Relaxed structures from a DFT study of interstitial H near the interface of amorphous Al2O3 on amorphous InGaZn4O7

They can include metastable forms and reference structures, such as a clean host or a free molecule. Learned potentials proposed many of the starting structures, and made any amorphous part.

A periodic cell (Al52Ga11HIn11O155Zn44, charge -1), relaxed in r2SCAN:
274
Lattice="11 0 0 0 11 0 0 0 25.5228" pbc="T T T"
Al 3.629 1.35 0.031
Zn 3.58 4.386 0.044
O 8.56 7.757 0.139
Zn 0.564 1.339 0.194
O 5.526 3.864 0.154
Al 10.709 4.563 0.362
Zn 2.241 6.987 0.416
Zn 10.502 7.857 0.448
Zn 5.132 8.627 0.426
Ga 6.646 0.481 0.536
O 7.015 9.71 0.624
In 7.607 5.784 0.65
O 3.244 8.864 0.78
Zn 8.603 2.33 1.427
O 3.031 5.602 1.425
O 6.052 7.169 1.458
O 3.938 1.871 1.687
O 10.403 1.548 1.789
O 6.852 1.358 2.135
O 7.763 3.986 2.067
O 10.945 4.424 2.126
O 0.955 7.593 2.065
In 7.787 8.371 2.171
In 5.712 3.201 2.293
O 8.886 6.514 2.345
Zn 4.488 6.501 2.416
Zn 1.404 5.655 2.601
Zn 2.421 8.922 2.624
Zn 10.689 10.876 2.707
Ga 3.039 0.965 3.037
O 9.562 9.325 2.993
O 1.647 10.686 2.979
Zn 0.29 2.753 3.183
O 4.891 4.866 3.333
Zn 10.586 7.658 3.49
O 3.795 7.901 3.618
In 8.903 4.911 3.722
O 6.965 9.547 3.682
Zn 6.221 0.571 3.823
O 2.123 2.401 3.819
O 4.329 10.904 3.797
H 8.017 7.1 4.325
O 5.293 2.437 4.362
O 2.047 5.451 4.45
Zn 5.257 8.91 4.492
In 3.462 3.788 4.65
Ga 8.661 10.127 4.584
O 10.279 0.264 4.705
O 10.188 3.366 4.732
Zn 5.77 5.682 4.911
O 10.211 6.298 4.919
O 0.951 8.445 4.86
Zn 2.617 7.308 5.085
Zn 1.019 10.387 5.052
O 7.433 4.696 5.165
O 7.626 0.551 5.267
Zn 4.235 0.482 5.695
In 0.446 4.808 5.727
O 6.019 7.37 5.75
Zn 9.426 1.675 5.861
Ga 7.872 7.363 5.859
O 8.898 8.973 6.015
O 4.615 4.601 6.133
O 2.37 0.19 6.192
In 6.409 3.147 6.166
O 5.127 9.819 6.205
In 10.703 7.902 6.533
O 1.835 3.553 6.682
O 3.165 7.774 6.872
Zn 6.683 10.873 6.89
O 5.339 1.462 7.03
Zn 1.507 1.642 7.023
O 8.156 2.36 7.2
Zn 5.146 8.26 7.367
O 0.543 6.141 7.454
Zn 2.607 9.601 7.473
O 10.696 1.482 7.584
O 8.595 6.967 7.593
O 0.655 9.362 7.626
Zn 4.696 5.146 7.977
O 6.268 4.064 8.211
Zn 2.292 6.792 8.26
Zn 9.668 2.852 8.521
Ga 1.998 3.814 8.533
O 6.757 9.752 8.474
Zn 4.226 1.122 8.567
O 5.552 6.805 8.57
Zn 10.986 10.844 8.631
Zn 7.332 5.674 8.707
Zn 6.961 2.364 8.811
O 2.576 2.094 8.896
O 3.813 10.244 8.888
Zn 10.317 5.682 8.981
In 8.336 8.558 9.047
O 3.119 5.119 9.134
O 8.812 4.506 9.3
O 0.431 3.97 9.459
O 9.481 10.158 9.739
O 5.659 1.402 9.941
O 2.433 7.681 9.918
O 8.56 2.074 10.093
Zn 5.731 10.262 10.13
O 1.162 10.966 10.239
O 10.476 7.13 10.253
O 7.568 7.133 10.368
Zn 5.561 7.289 10.418
In 2.856 9.607 10.687
Ga 8.557 0.41 10.862
In 2.132 1.699 10.969
Ga 8.425 3.721 11.073
Ga 1.101 7.261 11.078
Zn 3.482 5.135 11.193
O 4.793 8.87 11.262
Ga 5.401 2.493 11.387
O 6.606 3.914 11.354
Zn 0.426 4.4 11.4
Zn 10.784 9.983 11.385
O 3.7 3.206 11.534
O 7.146 10.481 11.455
Zn 8.993 6.982 11.684
O 3.475 0.322 11.819
O 9.61 4.956 11.824
O 4.949 6.155 11.958
O 1.195 8.823 12.046
O 1.713 5.769 12.077
O 9.807 0.436 12.201
O 0.739 2.665 12.186
O 9.403 8.654 12.653
Zn 6.476 5.312 12.775
O 8.46 2.662 12.889
Zn 4.742 7.861 12.983
Zn 7.753 9.587 13.038
O 5.621 1.653 13.139
Ga 10.183 2 13.138
Al 4.117 0.543 13.417
O 8.003 6.249 13.602
Zn 0.018 8.601 13.688
Zn 9.668 5.309 13.775
O 3.014 7.543 13.879
Zn 4.31 3.267 14.038
Al 2.013 6.077 14.018
Ga 7.117 2.434 14.109
Zn 1.578 2.7 14.143
O 6.342 8.333 14.113
O 2.735 4.435 14.237
O 0.229 6.69 14.233
O 3.188 1.661 14.308
O 6.191 4.084 14.337
O 4.232 9.995 14.336
O 10.541 3.772 14.388
O 0.179 1.29 14.462
O 7.213 10.645 14.62
O 1.244 9.647 14.831
Al 2.861 8.934 14.938
Al 7.575 7.32 14.967
Al 5.79 9.769 15.259
Al 0.372 0.013 15.563
O 7.801 1.899 15.767
O 9.042 7.836 15.846
Al 8.136 0.192 15.982
O 4.353 5.702 16.01
O 1.833 6.016 15.992
O 9.721 10.429 15.965
O 4.592 3.252 16.149
Al 10.763 3.784 16.107
Al 2.971 4.437 16.142
Al 5.901 4.783 16.051
Al 0.198 6.718 16.055
O 6.827 6.38 16.233
O 1.497 3.262 16.263
O 5.324 0.165 16.562
O 10.113 5.43 16.599
O 3.188 8.43 16.586
O 6.357 8.905 16.707
O 7.398 4.164 16.983
Al 9.735 8.97 16.973
O 0.915 0.532 17.075
Al 4.837 1.79 17.099
O 0.339 8.201 17.068
O 9.854 2.873 17.242
Al 3.51 6.494 17.404
Al 1.621 2.002 17.533
Al 7.963 2.541 17.523
Al 8.548 5.382 17.538
O 7.739 0.016 17.728
Al 6.423 7.463 17.797
Al 1.931 8.664 17.83
O 3.29 1.539 17.944
O 3.073 4.728 17.932
Al 6.08 10.251 17.985
O 6.168 2.334 18.198
O 5.026 6.559 18.435
O 7.785 6.609 18.574
O 2.425 7.204 18.625
O 9.485 9.432 18.674
O 2.227 10.04 18.848
O 1.097 2.94 18.93
O 8.786 1.905 19.095
Al 10.199 3.079 19.102
O 9.174 4.582 19.093
O 5.992 8.823 19.085
Al 8.942 0.143 19.242
O 5.095 0.134 19.341
Al 3.336 0.349 19.261
Al 2.519 4.186 19.491
Al 5.749 3.089 19.718
O 6.461 4.685 20.049
O 3.951 3.097 20.1
O 1.139 5.3 20.066
Al 5.199 5.925 20.076
Al 10.008 8.505 20.071
Al 8.188 5.626 20.157
O 0.735 8.412 20.152
O 10.681 0.256 20.266
Al 2.031 6.965 20.336
Al 1.188 10.145 20.433
O 9.346 6.992 20.473
O 3.576 5.574 20.63
Al 5.052 8.635 20.576
O 7.763 10.804 20.561
O 2.454 0.42 20.801
Al 6.113 0.338 20.885
O 10.527 3.033 20.942
O 3.321 8.332 20.98
O 5.917 2.066 21.149
O 5.869 7.146 21.187
Al 0.576 4.362 21.418
Al 10.746 1.434 21.672
O 9.532 9.188 21.65
O 5.311 9.968 21.674
Al 4.266 2.626 21.847
O 2.197 3.757 22.026
O 8.379 5.542 22.029
O 1.845 6.643 22.142
Al 9.038 7.292 22.201
Al 8.415 10.479 22.234
O 0.957 10.064 22.375
O 9.239 1.128 22.53
Al 3.297 5.332 22.507
Al 2.357 0.315 22.597
O 3.975 1.139 22.77
O 4.727 4.082 22.802
Al 2.987 8.063 22.759
O 1.075 1.618 22.924
O 6.843 0.316 22.993
O 10.799 4.813 22.953
O 7.638 7.95 22.997
Al 5.99 7.212 23.091
O 4.227 6.822 23.155
Al 8.974 4.561 23.335
O 10.45 7.488 23.279
O 7.56 3.367 23.39
Al 10.625 9.303 23.398
Al 5.079 10.548 23.402
O 3.271 9.835 23.486
Al 7.904 1.649 23.567
Al 0.838 6.349 23.669
Al 1.659 3.264 23.765
O 8.972 9.951 23.904
Al 6.048 4.207 23.999
O 2.289 5.08 24.076
O 5.768 8.859 24.117
O 6.553 5.869 24.204
O 1.961 7.852 24.241
Al 7.702 8.894 24.567
O 3.046 2.737 24.733
Al 2.135 9.56 25.019
O 5.058 0.403 25.088
O 0.413 3.155 25.085
O 9.104 4.692 25.112
O 0.307 9.513 25.108
O 8.009 1.463 25.291
O 0.353 6.132 25.425
O 2.178 0.325 25.461

A periodic cell (Al52Ga11HIn11O155Zn44, charge +1), relaxed in r2SCAN:
274
Lattice="11 0 0 0 11 0 0 0 25.5228" pbc="T T T"
Zn 3.568 4.364 0.022
Al 3.592 1.338 0.06
Zn 0.534 1.311 0.219
O 5.502 3.813 0.164
O 8.527 7.757 0.177
Al 10.718 4.551 0.338
Zn 2.25 6.944 0.343
Zn 4.937 9.168 0.277
Zn 10.528 7.887 0.434
Ga 6.659 0.52 0.525
In 7.674 5.769 0.619
O 6.899 9.699 0.605
O 3.165 8.851 0.793
O 2.945 5.559 1.413
Zn 8.624 2.314 1.451
O 3.948 1.857 1.707
O 10.42 1.568 1.846
O 6.149 6.916 1.796
O 6.88 1.378 2.127
O 7.767 4.012 2.058
O 10.848 4.458 2.13
O 0.869 7.594 2.086
In 7.86 8.52 2.103
In 5.687 3.211 2.288
Zn 4.252 6.497 2.458
Zn 1.315 5.7 2.597
H 6.498 6.541 2.624
O 8.753 6.626 2.579
Zn 2.313 8.909 2.655
Zn 10.763 10.934 2.848
O 9.59 9.399 2.954
O 1.689 10.698 3.018
Ga 3.062 0.953 3.079
Zn 0.349 2.778 3.177
O 4.838 4.888 3.36
Zn 10.49 7.685 3.56
O 3.774 7.945 3.632
O 6.977 9.581 3.626
In 8.967 4.819 3.657
O 2.169 2.434 3.816
O 4.426 10.986 3.83
Zn 6.319 0.645 3.872
O 5.52 2.529 4.375
O 1.954 5.472 4.448
Zn 5.292 8.958 4.444
Ga 8.657 10.032 4.609
O 10.214 3.361 4.71
In 3.408 3.832 4.721
O 10.289 0.172 4.817
Zn 5.704 5.73 4.91
O 0.912 8.368 4.862
O 9.968 6.277 5.056
Zn 2.592 7.315 5.105
O 7.559 5.021 5.266
Zn 0.973 10.297 5.341
O 7.673 0.443 5.355
O 6.35 7.386 5.548
Zn 4.309 0.5 5.719
O 8.937 8.618 5.745
In 0.391 4.814 5.771
Zn 9.46 1.59 5.927
Ga 8.125 6.862 5.912
O 4.645 4.632 6.14
O 2.46 0.234 6.191
In 6.474 3.223 6.19
O 5.107 9.756 6.203
In 10.732 7.916 6.637
O 1.871 3.582 6.654
O 3.281 7.74 6.842
Zn 6.673 10.806 6.928
O 5.416 1.458 7.03
Zn 1.57 1.651 7.048
O 8.229 2.468 7.146
Zn 5.384 8.17 7.268
O 0.609 6.152 7.443
O 0.758 9.524 7.412
Zn 2.834 9.598 7.433
O 10.746 1.499 7.588
O 8.78 6.919 7.721
Zn 4.715 5.1 8.025
O 6.29 4.037 8.212
Zn 2.386 6.785 8.23
O 6.786 9.6 8.427
Ga 2.01 3.84 8.526
O 5.624 6.756 8.533
Zn 4.275 1.186 8.582
Zn 9.747 2.874 8.551
Zn 0.07 10.856 8.638
Zn 7.037 2.353 8.801
O 2.601 2.123 8.883
Zn 7.332 5.628 8.862
O 3.88 10.301 8.919
Zn 10.278 5.719 8.963
O 3.139 5.131 9.144
In 8.381 8.512 9.194
O 8.823 4.474 9.335
O 0.428 4.003 9.414
O 9.55 10.155 9.689
O 2.35 7.759 9.83
O 5.728 1.39 9.93
O 8.6 2.047 10.071
Zn 5.722 10.224 10.073
O 10.435 7.169 10.235
O 1.194 10.976 10.244
O 7.547 7.061 10.425
Zn 5.543 7.273 10.397
In 2.87 9.614 10.693
Ga 8.587 0.378 10.824
In 2.167 1.703 10.977
Ga 1.082 7.279 11.042
Ga 8.448 3.684 11.106
Zn 3.478 5.109 11.24
O 4.785 8.838 11.24
O 6.623 3.91 11.327
O 7.219 10.328 11.323
Ga 5.434 2.476 11.38
Zn 0.435 4.401 11.379
Zn 10.817 10.004 11.414
O 3.729 3.188 11.508
Zn 8.994 6.944 11.746
O 3.512 0.321 11.803
O 9.631 4.946 11.83
O 4.954 6.139 11.94
O 1.712 5.785 12.03
O 1.213 8.82 12.04
O 9.795 0.428 12.195
O 0.744 2.665 12.156
O 9.421 8.646 12.639
Zn 6.485 5.302 12.76
O 8.466 2.646 12.868
Zn 4.747 7.841 12.977
Zn 7.762 9.572 13.015
O 5.658 1.619 13.111
Ga 10.198 1.994 13.134
Al 4.142 0.533 13.407
O 8.015 6.228 13.599
Zn 0.027 8.585 13.686
Zn 9.68 5.281 13.787
O 3.02 7.53 13.865
Zn 4.319 3.268 14.036
Al 2.011 6.075 14.011
Ga 7.124 2.422 14.099
Zn 1.591 2.682 14.138
O 6.353 8.312 14.091
O 2.732 4.432 14.21
O 0.226 6.667 14.216
O 3.215 1.664 14.283
O 6.191 4.07 14.317
O 4.238 9.977 14.313
O 0.223 1.245 14.412
O 10.528 3.719 14.377
O 7.223 10.625 14.59
O 1.248 9.618 14.833
Al 2.87 8.917 14.929
Al 7.582 7.305 14.961
Al 5.796 9.751 15.23
Al 0.377 10.994 15.55
O 7.806 1.883 15.748
O 9.049 7.822 15.836
Al 8.138 0.175 15.96
Al 5.898 4.768 16.041
O 4.357 5.699 15.998
O 1.829 6.011 15.976
Al 0.188 6.706 16.044
O 9.724 10.416 15.952
O 4.592 3.248 16.139
Al 10.755 3.765 16.096
Al 2.97 4.438 16.127
O 1.495 3.258 16.244
O 6.846 6.358 16.23
O 5.329 0.157 16.523
O 10.1 5.41 16.568
O 3.195 8.414 16.58
O 6.348 8.883 16.684
O 7.389 4.14 16.972
Al 9.735 8.959 16.965
O 0.908 0.526 17.061
Al 4.832 1.776 17.079
O 0.334 8.183 17.064
O 9.854 2.85 17.232
Al 3.51 6.496 17.392
Al 1.61 1.998 17.512
Al 7.959 2.522 17.51
Al 8.529 5.376 17.509
O 7.733 -0.001 17.709
Al 6.422 7.451 17.789
Al 1.926 8.649 17.81
O 3.279 1.535 17.921
O 3.071 4.728 17.916
Al 6.071 10.23 17.941
O 6.16 2.316 18.191
O 5.02 6.56 18.434
O 7.779 6.597 18.568
O 2.419 7.198 18.621
O 9.478 9.418 18.671
O 2.198 10.024 18.837
O 1.091 2.933 18.919
O 8.78 1.891 19.085
Al 10.19 3.067 19.084
O 9.168 4.57 19.071
O 5.997 8.821 19.075
Al 8.936 0.129 19.223
Al 3.305 0.338 19.227
O 5.065 0.118 19.275
Al 2.506 4.176 19.46
Al 5.734 3.091 19.697
O 6.449 4.681 20.046
O 3.937 3.1 20.09
O 1.139 5.283 20.064
Al 8.181 5.606 20.133
Al 5.189 5.923 20.073
Al 9.992 8.492 20.071
O 0.718 8.394 20.172
O 10.67 0.234 20.268
Al 2.019 6.953 20.327
Al 1.178 10.127 20.42
O 9.328 6.978 20.475
O 3.569 5.573 20.637
Al 5.044 8.631 20.558
O 7.751 10.811 20.553
Al 6.088 0.338 20.765
O 2.452 0.405 20.791
O 10.516 3.018 20.936
O 3.313 8.334 20.981
O 5.894 2.046 21.123
O 5.846 7.146 21.198
Al 0.58 4.335 21.405
O 5.312 9.999 21.626
Al 10.732 1.417 21.66
O 9.495 9.177 21.659
Al 4.253 2.625 21.832
O 2.199 3.74 22.041
O 8.362 5.511 22.023
O 1.829 6.631 22.141
Al 9.012 7.26 22.194
Al 8.379 10.487 22.226
O 0.944 10.052 22.378
O 9.229 1.115 22.537
Al 3.282 5.322 22.5
Al 2.34 0.308 22.58
Al 2.967 8.059 22.746
O 3.967 1.136 22.777
O 4.721 4.072 22.812
O 1.061 1.606 22.921
O 10.803 4.786 22.951
O 7.617 7.874 23.027
O 6.824 0.322 23.05
Al 5.95 7.19 23.095
O 4.196 6.811 23.172
Al 8.983 4.527 23.302
O 10.417 7.47 23.282
Al 5.066 10.603 23.32
O 7.55 3.361 23.41
Al 10.579 9.293 23.36
O 3.261 9.836 23.491
Al 7.902 1.646 23.571
Al 0.809 6.339 23.646
Al 1.646 3.239 23.761
O 8.918 9.926 23.902
Al 6.034 4.194 24.012
O 2.275 5.074 24.089
O 5.75 8.87 24.073
O 1.923 7.863 24.227
O 6.498 5.869 24.282
Al 7.649 8.866 24.532
O 3.029 2.711 24.737
Al 2.066 9.563 24.993
O 5.011 0.321 25.141
O 0.415 3.131 25.107
O 9.117 4.681 25.09
O 0.253 9.527 25.083
O 8.04 1.461 25.3
O 0.335 6.135 25.423
O 2.151 0.308 25.49

A periodic cell (Al52Ga11HIn11O155Zn44, net moment 1 μB), relaxed in r2SCAN:
274
Lattice="11 0 0 0 11 0 0 0 25.5228" pbc="T T T"
Al 3.612 1.337 0.039
Zn 3.575 4.4 0.046
Zn 0.536 1.301 0.201
O 5.581 3.981 0.162
O 8.548 7.711 0.186
Al 10.65 4.556 0.332
Zn 2.225 6.949 0.382
Zn 10.521 7.935 0.377
Zn 5.063 8.598 0.352
Ga 6.626 0.484 0.493
O 6.988 9.713 0.544
In 7.359 5.665 0.588
O 3.191 8.82 0.778
Zn 8.613 2.242 1.447
O 2.985 5.588 1.444
O 5.997 7.167 1.415
O 3.971 1.849 1.692
O 10.422 1.512 1.832
H 9.43 6.478 2.044
O 6.863 1.313 2.116
O 7.737 3.911 2.092
O 10.799 4.476 2.133
O 0.839 7.578 2.116
In 7.73 8.459 2.071
In 5.682 3.142 2.322
Zn 4.455 6.482 2.415
O 8.568 6.442 2.485
Zn 1.343 5.667 2.6
Zn 2.393 8.876 2.635
Zn 10.745 10.851 2.813
O 9.559 9.275 2.944
O 1.692 10.645 3.02
Ga 3.062 0.923 3.055
Zn 0.35 2.742 3.154
O 4.89 4.849 3.351
O 3.808 7.886 3.63
In 8.927 4.642 3.712
Zn 10.651 7.783 3.71
O 6.976 9.525 3.651
Zn 6.341 0.57 3.849
O 2.177 2.416 3.779
O 4.43 10.938 3.79
O 5.47 2.452 4.424
O 1.967 5.456 4.452
Zn 5.26 8.953 4.454
Ga 8.67 9.977 4.603
O 10.246 3.281 4.736
In 3.42 3.821 4.717
O 10.305 0.111 4.787
Zn 5.749 5.749 4.872
O 9.946 6.248 4.912
O 1.008 8.375 4.976
Zn 2.664 7.258 5.122
O 7.69 0.396 5.346
O 7.573 4.982 5.301
Zn 1.047 10.337 5.313
O 6.419 7.381 5.572
Zn 4.369 0.588 5.657
In 0.392 4.824 5.763
O 9.018 8.6 5.771
Zn 9.479 1.555 5.909
Ga 8.197 6.843 5.91
O 4.677 4.652 6.119
O 2.524 0.288 6.158
In 6.471 3.221 6.204
O 5.062 9.767 6.213
O 1.9 3.593 6.655
In 10.798 7.994 6.747
O 3.353 7.71 6.856
Zn 6.671 10.791 6.922
Zn 1.584 1.667 7.021
O 5.454 1.447 7.067
O 8.236 2.437 7.138
Zn 5.449 8.147 7.254
O 0.63 6.174 7.434
Zn 2.977 9.623 7.351
O 0.874 9.583 7.453
O 10.765 1.498 7.577
O 8.825 6.899 7.731
Zn 4.723 5.105 8.002
O 6.286 4.015 8.232
Zn 2.42 6.794 8.237
O 6.793 9.567 8.408
Zn 9.742 2.877 8.517
Ga 2.022 3.843 8.524
O 5.651 6.739 8.549
Zn 4.276 1.195 8.586
Zn 0.115 10.885 8.655
Zn 7.038 2.318 8.787
O 2.611 2.13 8.912
Zn 7.333 5.61 8.868
Zn 10.288 5.716 8.945
O 3.91 10.307 8.935
O 3.161 5.124 9.155
In 8.395 8.502 9.195
O 8.832 4.469 9.335
O 0.439 4.012 9.413
O 9.577 10.149 9.68
O 5.735 1.382 9.945
O 2.38 7.739 9.855
O 8.612 2.039 10.065
Zn 5.726 10.215 10.06
O 10.452 7.158 10.239
O 1.204 10.986 10.28
O 7.56 7.059 10.438
Zn 5.555 7.274 10.402
In 2.877 9.615 10.682
Ga 8.602 0.368 10.806
In 2.186 1.711 10.997
Ga 1.096 7.269 11.05
Ga 8.46 3.677 11.095
Zn 3.49 5.115 11.223
O 4.792 8.836 11.248
O 6.638 3.908 11.334
O 7.239 10.303 11.297
Ga 5.453 2.474 11.385
Zn 0.443 4.399 11.37
Zn 10.825 9.999 11.418
O 3.754 3.196 11.566
Zn 9.011 6.938 11.745
O 3.521 0.315 11.813
O 9.639 4.939 11.834
O 4.962 6.137 11.948
O 1.721 5.778 12.044
O 1.217 8.812 12.046
O 9.788 0.417 12.199
O 0.747 2.665 12.166
O 9.423 8.638 12.65
Zn 6.498 5.303 12.756
O 8.471 2.644 12.87
Zn 4.748 7.839 12.976
Zn 7.764 9.573 13.007
O 5.669 1.609 13.117
Ga 10.199 1.986 13.13
Al 4.15 0.532 13.414
O 8.021 6.222 13.606
Zn 0.034 8.577 13.687
Zn 9.684 5.272 13.787
O 3.024 7.527 13.873
Zn 4.309 3.279 13.992
Al 2.013 6.071 14.011
Ga 7.125 2.425 14.098
Zn 1.588 2.675 14.145
O 6.356 8.311 14.095
O 2.72 4.427 14.221
O 0.23 6.66 14.225
O 3.219 1.663 14.285
O 6.187 4.069 14.312
O 4.242 9.976 14.323
O 0.221 1.238 14.412
O 10.525 3.712 14.388
O 7.224 10.626 14.587
O 1.252 9.616 14.836
Al 2.873 8.916 14.933
Al 7.584 7.302 14.96
Al 5.803 9.748 15.234
Al 0.376 10.988 15.55
O 7.804 1.885 15.748
O 9.053 7.811 15.839
O 9.72 10.411 15.944
Al 8.138 0.178 15.958
Al 5.893 4.765 16.033
O 4.351 5.691 15.992
O 1.835 6.013 15.989
O 4.587 3.245 16.128
Al 10.752 3.759 16.106
Al 2.973 4.422 16.127
Al 0.191 6.702 16.051
O 1.491 3.249 16.249
O 6.835 6.36 16.225
O 5.328 0.155 16.533
O 10.103 5.407 16.58
O 3.194 8.412 16.583
O 6.373 8.893 16.686
O 7.388 4.14 16.966
Al 9.733 8.958 16.96
O 0.901 0.52 17.064
Al 4.827 1.779 17.07
O 0.334 8.186 17.063
O 9.847 2.843 17.239
Al 3.492 6.488 17.378
Al 1.607 1.99 17.519
Al 7.95 2.519 17.514
Al 8.525 5.375 17.511
O 7.735 0.019 17.708
Al 6.41 7.453 17.782
Al 1.926 8.649 17.817
O 3.28 1.529 17.917
O 3.065 4.717 17.916
Al 6.076 10.244 17.956
O 6.15 2.322 18.184
O 5.008 6.555 18.417
O 7.767 6.597 18.564
O 2.41 7.189 18.615
O 9.47 9.426 18.658
O 2.219 10.028 18.833
O 1.082 2.93 18.918
O 8.766 1.901 19.098
Al 10.182 3.069 19.093
O 9.159 4.573 19.072
O 5.972 8.819 19.061
Al 8.931 0.138 19.227
Al 3.322 0.345 19.235
O 5.079 0.124 19.31
Al 2.489 4.175 19.463
Al 5.722 3.084 19.697
O 6.434 4.679 20.04
O 3.919 3.09 20.083
O 1.117 5.284 20.063
Al 8.174 5.615 20.132
Al 5.171 5.92 20.055
O 0.719 8.404 20.138
Al 9.994 8.497 20.051
O 10.669 0.248 20.253
Al 2.008 6.952 20.321
Al 1.178 10.138 20.406
O 9.333 6.985 20.456
Al 5.018 8.639 20.544
O 7.747 10.792 20.547
O 3.551 5.569 20.625
Al 6.094 0.331 20.84
O 2.441 0.422 20.78
O 10.513 3.024 20.939
O 3.291 8.329 20.97
O 5.886 2.053 21.128
O 5.835 7.152 21.162
Al 0.552 4.355 21.422
O 9.519 9.18 21.638
O 5.288 9.973 21.648
Al 10.735 1.422 21.662
Al 4.232 2.606 21.818
O 2.166 3.752 22.046
O 8.364 5.532 22.005
O 1.81 6.631 22.135
Al 9.022 7.279 22.178
Al 8.389 10.467 22.22
O 0.949 10.055 22.344
O 9.229 1.107 22.522
Al 3.262 5.324 22.494
Al 2.34 0.306 22.573
Al 2.952 8.057 22.742
O 3.948 1.134 22.766
O 4.684 4.059 22.783
O 1.06 1.603 22.935
O 6.828 0.306 22.991
O 10.768 4.807 22.967
Al 5.952 7.22 23.037
O 7.622 7.929 22.983
O 4.191 6.816 23.143
Al 8.937 4.569 23.328
O 10.422 7.486 23.279
Al 10.605 9.306 23.345
O 7.539 3.356 23.368
Al 5.06 10.552 23.373
Al 7.894 1.639 23.547
O 3.247 9.828 23.482
Al 0.805 6.342 23.66
Al 1.648 3.249 23.78
Al 6.02 4.195 23.928
O 8.953 9.925 23.892
O 2.265 5.082 24.09
O 6.516 5.86 24.112
O 5.739 8.843 24.077
O 1.923 7.848 24.233
Al 7.696 8.854 24.543
O 3.047 2.745 24.761
Al 2.118 9.56 25.005
O 5.035 0.4 25.068
O 0.393 3.144 25.109
O 9.031 4.722 25.119
O 0.292 9.552 25.061
O 8 1.469 25.275
O 0.312 6.136 25.434
O 2.172 0.314 25.488
